Relaxed structures from a DFT study of P at the Σ17 (410)[001] symmetric tilt grain boundary in fcc Cu

They can include metastable forms and reference structures, such as a clean host or a free molecule. Learned potentials proposed many of the starting structures, and made any amorphous part.

A periodic cell (Cu161P), relaxed in r2SCAN with the first 27 atoms held:
162
Lattice="5.3635 -7.3714 0 5.3635 7.3714 0 0 0 23.923" pbc="T T T"
Cu 3.576 -4.219 0
Cu 7.151 -4.219 0
Cu 1.788 -2.368 0
Cu 5.363 -2.368 0
Cu 8.939 -2.368 0
Cu 3.576 -0.563 0
Cu 7.151 -0.563 0
Cu 5.363 3.152 0
Cu 5.363 6.808 0
Cu 5.363 -5.794 1.153
Cu 3.576 1.577 1.153
Cu 7.151 1.577 1.153
Cu 1.788 -0.205 1.53
Cu 5.363 -0.205 1.53
Cu 8.939 -0.205 1.53
Cu 3.576 -2.046 1.851
Cu 7.151 -2.046 1.851
Cu 5.363 5.325 1.851
Cu 3.576 -2.046 22.072
Cu 7.151 -2.046 22.072
Cu 5.363 5.325 22.072
Cu 1.788 -0.205 22.393
Cu 5.363 -0.205 22.393
Cu 8.939 -0.205 22.393
Cu 5.363 -5.794 22.77
Cu 3.576 1.577 22.77
Cu 7.151 1.577 22.77
Cu 5.363 -3.664 2.194
Cu 3.577 3.709 2.192
Cu 7.15 3.707 2.193
Cu 1.789 2.003 2.737
Cu 5.366 2.002 2.731
Cu 8.937 2.002 2.732
Cu 5.364 -7.182 3.203
Cu 3.578 0.188 3.202
Cu 7.154 0.185 3.202
Cu 1.789 -1.556 3.606
Cu 5.366 -1.557 3.606
Cu 8.945 -1.556 3.606
Cu 3.573 -3.258 4.019
Cu 7.155 -3.255 4.018
Cu 5.371 4.113 4.019
Cu 5.36 -4.976 4.43
Cu 3.586 2.395 4.43
Cu 7.155 2.391 4.439
Cu 1.793 0.639 4.886
Cu 5.372 0.639 4.889
Cu 8.939 0.64 4.891
Cu 3.581 -1.105 5.341
Cu 7.156 -1.107 5.345
Cu 5.371 6.266 5.344
Cu 5.36 -2.835 5.764
Cu 3.591 4.539 5.764
Cu 7.158 4.539 5.77
Cu 7.158 -4.569 6.146
Cu 3.577 -4.566 6.182
Cu 5.375 2.808 6.179
Cu 5.365 -6.293 6.601
Cu 3.59 1.08 6.6
Cu 7.156 1.075 6.621
Cu 1.799 -0.662 7.06
Cu 5.372 -0.663 7.063
Cu 8.945 -0.663 7.064
Cu 3.576 -2.417 7.513
Cu 7.16 -2.406 7.483
Cu 5.381 4.957 7.514
Cu 5.361 -4.14 7.904
Cu 3.597 3.235 7.904
Cu 7.158 3.233 7.93
Cu 1.798 1.506 8.327
Cu 5.367 1.534 8.359
Cu 8.95 1.531 8.356
Cu 3.589 -0.212 8.763
Cu 7.161 -0.218 8.79
Cu 5.37 7.159 8.763
Cu 1.8 -2.002 9.226
Cu 5.358 -2.032 9.201
Cu 8.962 -2.032 9.207
P 7.162 -3.749 9.582
Cu 3.528 -3.723 9.758
Cu 5.432 3.651 9.763
Cu 5.401 -5.277 10.104
Cu 7.162 1.99 10.11
Cu 3.559 2.101 10.106
Cu 1.8 0.168 10.444
Cu 5.357 0.168 10.431
Cu 8.968 0.167 10.431
Cu 7.156 -1.796 10.828
Cu 3.608 -1.601 10.83
Cu 5.358 5.773 10.83
Cu 5.388 -6.777 11.947
Cu 7.161 -4.874 11.931
Cu 7.161 0.459 11.926
Cu 3.573 0.595 11.945
Cu 5.391 2.341 11.945
Cu 8.931 2.338 11.945
Cu 7.163 4.203 11.943
Cu 3.695 4.242 12.249
Cu 5.262 -3.132 12.262
Cu 7.161 -1.586 13.146
Cu 3.505 -1.529 13.136
Cu 5.453 5.84 13.135
Cu 5.361 0.193 13.483
Cu 8.96 0.192 13.483
Cu 1.798 0.284 13.5
Cu 5.356 -5.302 13.807
Cu 7.159 1.995 13.781
Cu 3.602 2.07 13.805
Cu 3.531 -3.7 14.155
Cu 7.161 -3.71 14.19
Cu 5.424 3.671 14.153
Cu 5.339 -2.001 14.699
Cu 8.981 -2.003 14.697
Cu 1.796 -1.961 14.759
Cu 3.578 -0.163 15.184
Cu 7.159 -0.194 15.173
Cu 5.377 7.209 15.182
Cu 1.797 1.569 15.597
Cu 5.377 1.552 15.568
Cu 8.94 1.553 15.568
Cu 5.356 -4.115 15.992
Cu 7.158 3.249 15.977
Cu 3.598 3.256 15.991
Cu 3.58 -2.394 16.416
Cu 7.158 -2.4 16.394
Cu 5.374 4.977 16.415
Cu 1.793 -0.629 16.886
Cu 5.369 -0.647 16.86
Cu 8.946 -0.647 16.859
Cu 5.361 -6.262 17.325
Cu 3.589 1.11 17.327
Cu 7.156 1.1 17.314
Cu 3.575 -4.544 17.741
Cu 7.155 -4.537 17.744
Cu 5.375 2.828 17.742
Cu 5.367 -2.822 18.15
Cu 3.58 4.549 18.149
Cu 7.157 4.55 18.149
Cu 3.582 -1.088 18.581
Cu 7.155 -1.095 18.571
Cu 5.365 6.282 18.579
Cu 1.79 0.663 19.038
Cu 5.371 0.655 19.032
Cu 8.938 0.654 19.031
Cu 5.363 -4.962 19.492
Cu 3.58 2.409 19.493
Cu 7.155 2.405 19.49
Cu 3.577 -3.246 19.9
Cu 7.153 -3.248 19.902
Cu 5.367 4.125 19.9
Cu 1.789 -1.547 20.312
Cu 5.366 -1.548 20.312
Cu 8.94 -1.548 20.31
Cu 5.362 -7.175 20.721
Cu 3.578 0.197 20.722
Cu 7.155 0.193 20.721
Cu 1.788 2.011 21.195
Cu 5.365 2.009 21.189
Cu 8.939 2.008 21.189
Cu 5.363 -3.659 21.73
Cu 3.578 3.712 21.73
Cu 7.151 3.712 21.729

A periodic cell (Cu161P), relaxed in r2SCAN with the first 27 atoms held:
162
Lattice="5.3635 -7.3714 0 5.3635 7.3714 0 0 0 23.923" pbc="T T T"
Cu 3.576 -4.219 0
Cu 7.151 -4.219 0
Cu 1.788 -2.368 0
Cu 5.363 -2.368 0
Cu 8.939 -2.368 0
Cu 3.576 -0.563 0
Cu 7.151 -0.563 0
Cu 5.363 3.152 0
Cu 5.363 6.808 0
Cu 5.363 -5.794 1.153
Cu 3.576 1.577 1.153
Cu 7.151 1.577 1.153
Cu 1.788 -0.205 1.53
Cu 5.363 -0.205 1.53
Cu 8.939 -0.205 1.53
Cu 3.576 -2.046 1.851
Cu 7.151 -2.046 1.851
Cu 5.363 5.325 1.851
Cu 3.576 -2.046 22.072
Cu 7.151 -2.046 22.072
Cu 5.363 5.325 22.072
Cu 1.788 -0.205 22.393
Cu 5.363 -0.205 22.393
Cu 8.939 -0.205 22.393
Cu 5.363 -5.794 22.77
Cu 3.576 1.577 22.77
Cu 7.151 1.577 22.77
Cu 5.364 -3.66 2.19
Cu 3.575 3.711 2.188
Cu 7.152 3.711 2.187
Cu 1.788 2.008 2.728
Cu 5.364 2.011 2.721
Cu 8.941 2.008 2.727
Cu 5.365 -7.178 3.2
Cu 3.575 0.191 3.197
Cu 7.154 0.191 3.196
Cu 1.789 -1.551 3.604
Cu 5.367 -1.552 3.603
Cu 8.943 -1.551 3.604
Cu 3.577 -3.251 4.016
Cu 7.155 -3.251 4.016
Cu 5.365 4.119 4.015
Cu 5.366 -4.966 4.427
Cu 3.578 2.403 4.421
Cu 7.154 2.403 4.422
Cu 1.792 0.652 4.883
Cu 5.367 0.655 4.871
Cu 8.942 0.653 4.883
Cu 3.579 -1.096 5.336
Cu 7.158 -1.094 5.335
Cu 5.368 6.275 5.34
Cu 5.37 -2.822 5.759
Cu 3.585 4.546 5.761
Cu 7.154 4.546 5.762
Cu 3.578 -4.545 6.169
Cu 7.161 -4.548 6.168
Cu 5.37 2.819 6.164
Cu 5.371 -6.272 6.59
Cu 3.587 1.097 6.596
Cu 7.152 1.099 6.595
Cu 1.798 -0.651 7.049
Cu 5.372 -0.635 7.029
Cu 8.946 -0.65 7.048
Cu 3.577 -2.395 7.493
Cu 7.169 -2.395 7.491
Cu 5.373 4.963 7.505
Cu 5.374 -4.116 7.906
Cu 3.598 3.246 7.912
Cu 7.146 3.247 7.915
Cu 1.807 1.54 8.323
Cu 8.939 1.542 8.321
Cu 5.371 1.553 8.354
Cu 3.591 -0.186 8.746
Cu 7.155 -0.185 8.743
Cu 5.375 7.165 8.724
Cu 1.797 -2.006 9.209
Cu 5.376 -1.975 9.151
Cu 8.953 -2.005 9.203
Cu 3.582 -3.712 9.674
Cu 7.165 -3.71 9.673
Cu 5.371 3.661 9.761
Cu 5.374 -5.369 10.036
Cu 3.568 2.063 10.121
Cu 7.177 2.06 10.118
Cu 1.794 0.214 10.416
Cu 5.376 0.201 10.434
Cu 8.954 0.216 10.412
Cu 3.586 -1.588 10.774
Cu 7.174 -1.584 10.771
Cu 5.371 5.814 10.786
Cu 3.639 -4.929 11.945
Cu 7.104 -4.927 11.947
Cu 3.659 4.211 11.887
Cu 7.092 4.216 11.855
Cu 5.371 -6.807 11.952
Cu 3.561 0.552 11.953
Cu 7.189 0.553 11.954
Cu 5.376 2.332 11.959
P 5.363 -3.275 12.691
Cu 3.594 -1.619 13.103
Cu 7.138 -1.619 13.101
Cu 5.379 5.78 13.104
Cu 1.801 0.175 13.489
Cu 5.372 0.22 13.483
Cu 8.942 0.171 13.492
Cu 3.576 2.032 13.807
Cu 7.169 2.027 13.81
Cu 5.371 -5.407 13.881
Cu 5.372 3.645 14.154
Cu 3.564 -3.741 14.257
Cu 7.175 -3.739 14.253
Cu 1.794 -2.02 14.711
Cu 8.95 -2.022 14.703
Cu 5.368 -1.986 14.781
Cu 3.585 -0.211 15.171
Cu 7.155 -0.216 15.172
Cu 5.372 7.151 15.175
Cu 1.809 1.513 15.601
Cu 5.369 1.531 15.579
Cu 8.934 1.512 15.602
Cu 5.372 -4.146 16.048
Cu 3.593 3.231 15.997
Cu 7.146 3.23 15.999
Cu 3.566 -2.411 16.44
Cu 7.174 -2.411 16.438
Cu 5.369 4.955 16.411
Cu 1.792 -0.665 16.876
Cu 5.368 -0.657 16.883
Cu 8.948 -0.666 16.875
Cu 5.371 -6.293 17.327
Cu 3.585 1.08 17.33
Cu 7.151 1.08 17.329
Cu 5.367 2.809 17.749
Cu 3.571 -4.561 17.755
Cu 7.168 -4.56 17.753
Cu 5.368 -2.829 18.162
Cu 3.589 4.534 18.162
Cu 7.146 4.533 18.163
Cu 3.574 -1.105 18.592
Cu 7.161 -1.103 18.591
Cu 5.367 6.267 18.583
Cu 1.791 0.644 19.038
Cu 5.366 0.643 19.044
Cu 8.944 0.645 19.039
Cu 5.366 -4.973 19.492
Cu 3.579 2.395 19.497
Cu 7.152 2.395 19.498
Cu 3.576 -3.257 19.906
Cu 7.153 -3.257 19.905
Cu 5.366 4.114 19.908
Cu 1.786 -1.555 20.318
Cu 5.364 -1.555 20.316
Cu 8.944 -1.556 20.317
Cu 5.364 -7.181 20.724
Cu 3.575 0.19 20.727
Cu 7.154 0.189 20.727
Cu 1.788 2.005 21.194
Cu 5.364 2.004 21.193
Cu 8.94 2.005 21.194
Cu 5.363 -3.662 21.733
Cu 3.575 3.709 21.731
Cu 7.152 3.71 21.733

A slab (Cu162P), relaxed in r2SCAN with the first 27 atoms held:
163
Lattice="5.3635 -7.3714 0 5.3635 7.3714 0 0 0 35.94" pbc="T T F"
Cu 3.577 -2.036 16.774
Cu 7.152 -2.036 16.774
Cu 5.364 5.335 16.774
Cu 1.789 -0.191 17.088
Cu 5.364 -0.191 17.088
Cu 8.94 -0.191 17.088
Cu 5.364 -5.777 17.466
Cu 3.577 1.594 17.466
Cu 7.152 1.594 17.466
Cu 3.577 -4.198 18.611
Cu 7.152 -4.198 18.611
Cu 1.789 -2.352 18.621
Cu 5.364 -2.352 18.621
Cu 8.94 -2.352 18.621
Cu 3.577 -0.542 18.62
Cu 7.152 -0.542 18.62
Cu 5.364 3.173 18.611
Cu 5.364 6.829 18.62
Cu 5.364 -5.769 19.77
Cu 3.577 1.602 19.77
Cu 7.152 1.602 19.77
Cu 1.789 -0.186 20.148
Cu 5.364 -0.186 20.148
Cu 8.94 -0.186 20.148
Cu 3.577 -2.028 20.471
Cu 7.152 -2.028 20.471
Cu 5.364 5.343 20.471
P 5.378 -1.018 6.208
Cu 3.687 0.652 6.439
Cu 7.066 0.652 6.439
Cu 5.373 -6.64 6.469
Cu 1.855 2.371 6.838
Cu 8.893 2.371 6.838
Cu 5.377 2.446 6.862
Cu 5.375 -3.229 7.111
Cu 3.603 4.11 7.26
Cu 7.148 4.113 7.261
Cu 7.192 -1.553 7.581
Cu 3.562 -1.548 7.588
Cu 5.374 5.861 7.62
Cu 1.805 0.197 8.023
Cu 8.944 0.196 8.024
Cu 5.376 0.239 8.191
Cu 5.372 -5.354 8.486
Cu 3.582 1.968 8.532
Cu 7.168 1.969 8.534
Cu 3.596 -3.652 8.931
Cu 7.151 -3.653 8.929
Cu 5.375 3.721 8.961
Cu 1.805 -1.92 9.353
Cu 5.374 -1.942 9.381
Cu 8.944 -1.92 9.352
Cu 3.561 -0.2 9.823
Cu 7.186 -0.201 9.824
Cu 5.374 7.188 9.793
Cu 1.786 1.534 10.245
Cu 8.96 1.534 10.245
Cu 5.372 1.549 10.277
Cu 5.373 -4.107 10.669
Cu 3.575 3.27 10.683
Cu 7.17 3.269 10.683
Cu 3.582 -2.372 11.102
Cu 7.163 -2.373 11.103
Cu 5.372 5.001 11.101
Cu 1.785 -0.639 11.547
Cu 5.371 -0.633 11.536
Cu 8.957 -0.64 11.546
Cu 5.37 -6.269 11.993
Cu 3.573 1.103 11.996
Cu 7.167 1.104 11.995
Cu 3.588 -4.537 12.424
Cu 7.152 -4.538 12.422
Cu 5.37 2.838 12.43
Cu 5.37 -2.81 12.837
Cu 3.578 4.558 12.838
Cu 7.16 4.561 12.841
Cu 3.581 -1.08 13.27
Cu 7.156 -1.08 13.27
Cu 5.367 6.288 13.272
Cu 1.789 0.663 13.718
Cu 5.368 0.664 13.71
Cu 8.945 0.663 13.718
Cu 5.367 -4.958 14.177
Cu 3.576 2.413 14.173
Cu 7.158 2.413 14.172
Cu 3.581 -3.24 14.592
Cu 7.151 -3.239 14.592
Cu 5.366 4.136 14.589
Cu 1.793 -1.539 15.008
Cu 5.366 -1.537 15.004
Cu 8.94 -1.538 15.008
Cu 5.366 -7.168 15.417
Cu 3.578 0.206 15.417
Cu 7.153 0.206 15.416
Cu 1.79 2.018 15.881
Cu 5.365 2.017 15.874
Cu 8.94 2.017 15.881
Cu 5.364 -3.647 16.423
Cu 3.578 3.723 16.417
Cu 7.151 3.723 16.419
Cu 5.364 -3.641 20.821
Cu 3.577 3.73 20.819
Cu 7.152 3.73 20.82
Cu 1.79 2.025 21.354
Cu 5.365 2.025 21.354
Cu 8.94 2.025 21.354
Cu 5.365 -7.158 21.819
Cu 3.577 0.212 21.818
Cu 7.152 0.213 21.818
Cu 1.789 -1.532 22.236
Cu 5.365 -1.532 22.235
Cu 8.941 -1.532 22.235
Cu 3.576 -3.234 22.648
Cu 7.153 -3.234 22.648
Cu 5.365 4.138 22.648
Cu 5.365 -4.95 23.062
Cu 3.578 2.421 23.062
Cu 7.153 2.421 23.063
Cu 1.791 0.674 23.513
Cu 5.366 0.673 23.513
Cu 8.942 0.674 23.513
Cu 3.58 -1.072 23.966
Cu 7.155 -1.072 23.966
Cu 5.368 6.3 23.968
Cu 5.369 -2.804 24.403
Cu 3.581 4.567 24.403
Cu 7.157 4.567 24.403
Cu 3.582 -4.525 24.815
Cu 7.158 -4.525 24.814
Cu 5.37 2.847 24.815
Cu 5.37 -6.252 25.241
Cu 3.582 1.119 25.242
Cu 7.158 1.119 25.242
Cu 1.795 -0.624 25.691
Cu 5.37 -0.624 25.69
Cu 8.946 -0.624 25.69
Cu 3.583 -2.36 26.14
Cu 7.159 -2.36 26.14
Cu 5.371 5.011 26.14
Cu 5.371 -4.079 26.572
Cu 3.583 3.293 26.572
Cu 7.159 3.293 26.573
Cu 1.794 1.575 26.98
Cu 5.37 1.575 26.98
Cu 8.945 1.575 26.98
Cu 3.583 -0.177 27.397
Cu 7.158 -0.177 27.396
Cu 5.37 7.195 27.395
Cu 1.795 -1.97 27.902
Cu 5.37 -1.969 27.902
Cu 8.945 -1.969 27.902
Cu 3.583 -3.678 28.322
Cu 7.158 -3.678 28.322
Cu 5.37 3.693 28.322
Cu 5.37 -5.403 28.678
Cu 3.582 1.969 28.678
Cu 7.158 1.969 28.678
Cu 1.795 0.255 29.067
Cu 5.37 0.256 29.068
Cu 8.946 0.255 29.067
Cu 3.583 -1.431 29.456
Cu 7.157 -1.43 29.455
Cu 5.37 5.941 29.454

A slab (Cu161P), relaxed in r2SCAN with the first 27 atoms held:
162
Lattice="5.3635 -7.3714 0 5.3635 7.3714 0 0 0 35.94" pbc="T T F"
Cu 3.577 -2.036 16.774
Cu 7.152 -2.036 16.774
Cu 5.364 5.335 16.774
Cu 1.789 -0.191 17.088
Cu 5.364 -0.191 17.088
Cu 8.94 -0.191 17.088
Cu 5.364 -5.777 17.466
Cu 3.577 1.594 17.466
Cu 7.152 1.594 17.466
Cu 3.577 -4.198 18.611
Cu 7.152 -4.198 18.611
Cu 1.789 -2.352 18.621
Cu 5.364 -2.352 18.621
Cu 8.94 -2.352 18.621
Cu 3.577 -0.542 18.62
Cu 7.152 -0.542 18.62
Cu 5.364 3.173 18.611
Cu 5.364 6.829 18.62
Cu 5.364 -5.769 19.77
Cu 3.577 1.602 19.77
Cu 7.152 1.602 19.77
Cu 1.789 -0.186 20.148
Cu 5.364 -0.186 20.148
Cu 8.94 -0.186 20.148
Cu 3.577 -2.028 20.471
Cu 7.152 -2.028 20.471
Cu 5.364 5.343 20.471
P 5.376 -1.017 6.209
Cu 3.687 0.654 6.44
Cu 7.064 0.653 6.44
Cu 5.372 -6.638 6.469
Cu 1.855 2.372 6.837
Cu 8.892 2.372 6.838
Cu 5.376 2.447 6.863
Cu 5.373 -3.228 7.11
Cu 3.602 4.111 7.261
Cu 7.147 4.114 7.261
Cu 7.192 -1.551 7.582
Cu 3.56 -1.547 7.589
Cu 5.373 5.863 7.62
Cu 1.804 0.199 8.023
Cu 8.942 0.197 8.024
Cu 5.375 0.241 8.192
Cu 5.372 -5.352 8.486
Cu 3.581 1.97 8.532
Cu 7.168 1.97 8.534
Cu 3.595 -3.651 8.931
Cu 7.151 -3.651 8.929
Cu 5.374 3.723 8.961
Cu 1.804 -1.919 9.353
Cu 5.373 -1.941 9.381
Cu 8.943 -1.919 9.352
Cu 3.56 -0.199 9.823
Cu 7.185 -0.2 9.825
Cu 5.374 7.19 9.793
Cu 1.785 1.535 10.245
Cu 8.96 1.535 10.245
Cu 5.371 1.55 10.277
Cu 5.373 -4.106 10.668
Cu 3.574 3.271 10.683
Cu 7.169 3.27 10.683
Cu 3.581 -2.371 11.102
Cu 7.162 -2.372 11.102
Cu 5.372 5.003 11.101
Cu 1.784 -0.638 11.547
Cu 5.37 -0.632 11.536
Cu 8.957 -0.639 11.546
Cu 5.37 -6.268 11.993
Cu 3.572 1.105 11.995
Cu 7.167 1.105 11.995
Cu 3.587 -4.536 12.423
Cu 7.151 -4.537 12.422
Cu 5.369 2.84 12.43
Cu 5.369 -2.809 12.836
Cu 3.577 4.559 12.838
Cu 7.16 4.563 12.842
Cu 3.58 -1.079 13.27
Cu 7.156 -1.079 13.269
Cu 5.367 6.289 13.272
Cu 1.789 0.664 13.718
Cu 5.367 0.665 13.71
Cu 8.945 0.663 13.717
Cu 5.367 -4.957 14.176
Cu 3.576 2.414 14.172
Cu 7.157 2.414 14.171
Cu 3.581 -3.239 14.591
Cu 7.151 -3.238 14.592
Cu 5.365 4.136 14.589
Cu 1.792 -1.538 15.008
Cu 5.366 -1.536 15.003
Cu 8.939 -1.537 15.007
Cu 5.366 -7.167 15.417
Cu 3.578 0.207 15.417
Cu 7.152 0.207 15.416
Cu 1.79 2.018 15.881
Cu 5.365 2.017 15.874
Cu 8.94 2.017 15.88
Cu 5.364 -3.647 16.422
Cu 3.578 3.723 16.417
Cu 7.151 3.723 16.418
Cu 5.364 -3.642 20.821
Cu 3.577 3.729 20.819
Cu 7.152 3.73 20.82
Cu 1.79 2.024 21.355
Cu 5.366 2.026 21.354
Cu 8.939 2.026 21.354
Cu 5.364 -7.157 21.821
Cu 3.578 0.212 21.819
Cu 7.153 0.213 21.82
Cu 1.789 -1.53 22.235
Cu 5.366 -1.532 22.234
Cu 8.94 -1.532 22.235
Cu 3.578 -3.233 22.649
Cu 7.153 -3.234 22.645
Cu 5.363 4.14 22.648
Cu 5.365 -4.95 23.061
Cu 3.579 2.42 23.063
Cu 7.153 2.424 23.064
Cu 1.792 0.674 23.516
Cu 5.37 0.674 23.514
Cu 8.939 0.675 23.514
Cu 3.584 -1.07 23.968
Cu 7.156 -1.074 23.97
Cu 5.364 6.303 23.969
Cu 5.374 -2.803 24.402
Cu 3.578 4.568 24.404
Cu 7.157 4.572 24.398
Cu 3.583 -4.523 24.817
Cu 7.159 -4.523 24.812
Cu 5.371 2.848 24.818
Cu 5.365 -6.251 25.242
Cu 3.589 1.119 25.243
Cu 7.158 1.117 25.246
Cu 1.796 -0.624 25.691
Cu 5.382 -0.622 25.694
Cu 8.934 -0.622 25.695
Cu 3.59 -2.356 26.134
Cu 5.366 5.016 26.134
Cu 7.159 -2.352 26.156
Cu 5.368 -4.075 26.571
Cu 3.587 3.297 26.57
Cu 7.159 3.302 26.563
Cu 1.795 1.561 26.965
Cu 5.381 1.574 26.98
Cu 8.935 1.575 26.979
Cu 3.592 -0.18 27.393
Cu 5.362 7.192 27.391
Cu 7.158 -0.213 27.458
Cu 1.796 -1.971 27.885
Cu 5.407 -1.953 27.912
Cu 8.909 -1.953 27.913
Cu 3.597 -3.666 28.312
Cu 7.158 -3.697 28.27
Cu 5.358 3.706 28.313
Cu 5.376 -5.398 28.667
Cu 3.577 1.974 28.67
Cu 7.159 1.978 28.66
Cu 5.36 0.272 29.047
Cu 8.958 0.272 29.046
Cu 1.795 0.259 29.057
Cu 3.571 -1.43 29.436
Cu 5.383 5.942 29.434

A slab (Cu161P), relaxed in r2SCAN with the first 27 atoms held:
162
Lattice="5.3635 -7.3714 0 5.3635 7.3714 0 0 0 35.94" pbc="T T F"
Cu 3.577 -2.036 16.774
Cu 7.152 -2.036 16.774
Cu 5.364 5.335 16.774
Cu 1.789 -0.191 17.088
Cu 5.364 -0.191 17.088
Cu 8.94 -0.191 17.088
Cu 5.364 -5.777 17.466
Cu 3.577 1.594 17.466
Cu 7.152 1.594 17.466
Cu 3.577 -4.198 18.611
Cu 7.152 -4.198 18.611
Cu 1.789 -2.352 18.621
Cu 5.364 -2.352 18.621
Cu 8.94 -2.352 18.621
Cu 3.577 -0.542 18.62
Cu 7.152 -0.542 18.62
Cu 5.364 3.173 18.611
Cu 5.364 6.829 18.62
Cu 5.364 -5.769 19.77
Cu 3.577 1.602 19.77
Cu 7.152 1.602 19.77
Cu 1.789 -0.186 20.148
Cu 5.364 -0.186 20.148
Cu 8.94 -0.186 20.148
Cu 3.577 -2.028 20.471
Cu 7.152 -2.028 20.471
Cu 5.364 5.343 20.471
Cu 5.374 -6.65 6.473
Cu 3.587 0.721 6.474
Cu 7.163 0.721 6.472
Cu 1.799 2.409 6.861
Cu 5.375 2.408 6.862
Cu 8.951 2.409 6.861
Cu 5.375 -3.243 7.255
Cu 3.586 4.128 7.256
Cu 7.162 4.128 7.256
Cu 3.587 -1.517 7.617
Cu 7.163 -1.517 7.618
Cu 5.374 5.854 7.617
Cu 1.798 0.189 8.033
Cu 5.375 0.188 8.032
Cu 8.949 0.189 8.033
Cu 5.374 -5.394 8.531
Cu 3.587 1.977 8.531
Cu 7.163 1.976 8.53
Cu 3.587 -3.641 8.947
Cu 7.162 -3.642 8.947
Cu 5.375 3.731 8.947
Cu 1.8 -1.916 9.365
Cu 5.375 -1.917 9.367
Cu 8.951 -1.917 9.367
Cu 3.587 -0.196 9.805
Cu 7.162 -0.196 9.807
Cu 5.374 7.176 9.805
Cu 1.798 1.533 10.245
Cu 5.374 1.533 10.245
Cu 8.95 1.533 10.245
Cu 5.374 -4.102 10.679
Cu 3.587 3.27 10.679
Cu 7.163 3.27 10.679
Cu 3.586 -2.369 11.111
Cu 7.162 -2.37 11.11
Cu 5.375 5.002 11.111
Cu 1.797 -0.636 11.542
Cu 5.372 -0.636 11.543
Cu 8.949 -0.636 11.544
Cu 5.371 -6.271 11.99
Cu 3.583 1.101 11.989
Cu 7.159 1.101 11.99
Cu 3.583 -4.54 12.422
Cu 7.158 -4.54 12.421
Cu 5.371 2.832 12.421
Cu 5.369 -2.812 12.841
Cu 3.582 4.559 12.841
Cu 7.158 4.559 12.844
Cu 3.58 -1.081 13.274
Cu 7.156 -1.081 13.272
Cu 5.37 6.29 13.274
Cu 1.792 0.662 13.715
Cu 5.367 0.662 13.715
Cu 8.943 0.662 13.716
Cu 5.368 -4.96 14.171
Cu 3.579 2.412 14.171
Cu 7.155 2.412 14.171
Cu 3.58 -3.24 14.591
Cu 7.154 -3.24 14.589
Cu 5.366 4.131 14.591
Cu 1.791 -1.537 15.009
Cu 5.367 -1.538 15.007
Cu 8.942 -1.538 15.007
Cu 5.366 -7.164 15.417
Cu 3.578 0.207 15.417
Cu 7.154 0.207 15.414
Cu 1.79 2.017 15.877
Cu 5.365 2.017 15.877
Cu 8.941 2.017 15.877
Cu 5.365 -3.649 16.418
Cu 3.577 3.722 16.419
Cu 7.153 3.723 16.415
Cu 5.364 -3.64 20.822
Cu 3.577 3.731 20.821
Cu 7.151 3.732 20.824
Cu 1.79 2.029 21.35
Cu 5.364 2.029 21.353
Cu 8.941 2.029 21.352
Cu 5.365 -7.157 21.819
Cu 3.576 0.214 21.819
Cu 7.153 0.214 21.826
Cu 1.788 -1.532 22.238
Cu 5.368 -1.531 22.238
Cu 8.939 -1.531 22.238
Cu 7.154 -3.231 22.65
Cu 3.58 -3.23 22.653
Cu 5.362 4.14 22.654
Cu 5.37 -4.948 23.058
Cu 3.575 2.422 23.062
Cu 7.154 2.427 23.057
Cu 1.791 0.677 23.511
Cu 5.363 0.675 23.508
Cu 8.947 0.676 23.509
Cu 3.574 -1.072 23.965
Cu 7.155 -1.073 23.981
Cu 5.373 6.299 23.966
Cu 5.369 -2.807 24.41
Cu 3.581 4.564 24.412
Cu 7.157 4.571 24.411
Cu 3.588 -4.528 24.812
Cu 7.158 -4.528 24.822
Cu 5.363 2.844 24.812
Cu 5.373 -6.251 25.243
Cu 3.579 1.121 25.242
Cu 7.157 1.122 25.225
Cu 1.795 -0.606 25.697
Cu 5.357 -0.627 25.681
Cu 8.957 -0.628 25.68
Cu 3.589 -2.362 26.146
Cu 7.158 -2.381 26.144
Cu 5.366 5.01 26.146
Cu 5.369 -4.091 26.587
Cu 3.584 3.281 26.587
Cu 7.16 3.284 26.552
Cu 1.793 1.605 27.009
Cu 5.38 1.562 26.982
Cu 8.938 1.561 26.98
Cu 7.159 -0.184 27.334
Cu 3.593 -0.171 27.402
Cu 5.36 7.198 27.401
Cu 1.797 -1.959 27.874
Cu 5.359 -1.989 27.92
Cu 8.96 -1.996 27.926
Cu 3.569 -3.678 28.311
Cu 5.391 3.691 28.311
Cu 7.156 -3.672 28.414
Cu 5.314 -5.434 28.693
Cu 3.636 1.94 28.695
Cu 7.163 1.997 28.669
Cu 5.444 0.202 29.092
Cu 8.876 0.199 29.093
Cu 1.794 0.295 29.068
P 7.16 -1.448 29.322
Cu 3.523 -1.412 29.455
Cu 5.433 5.957 29.455
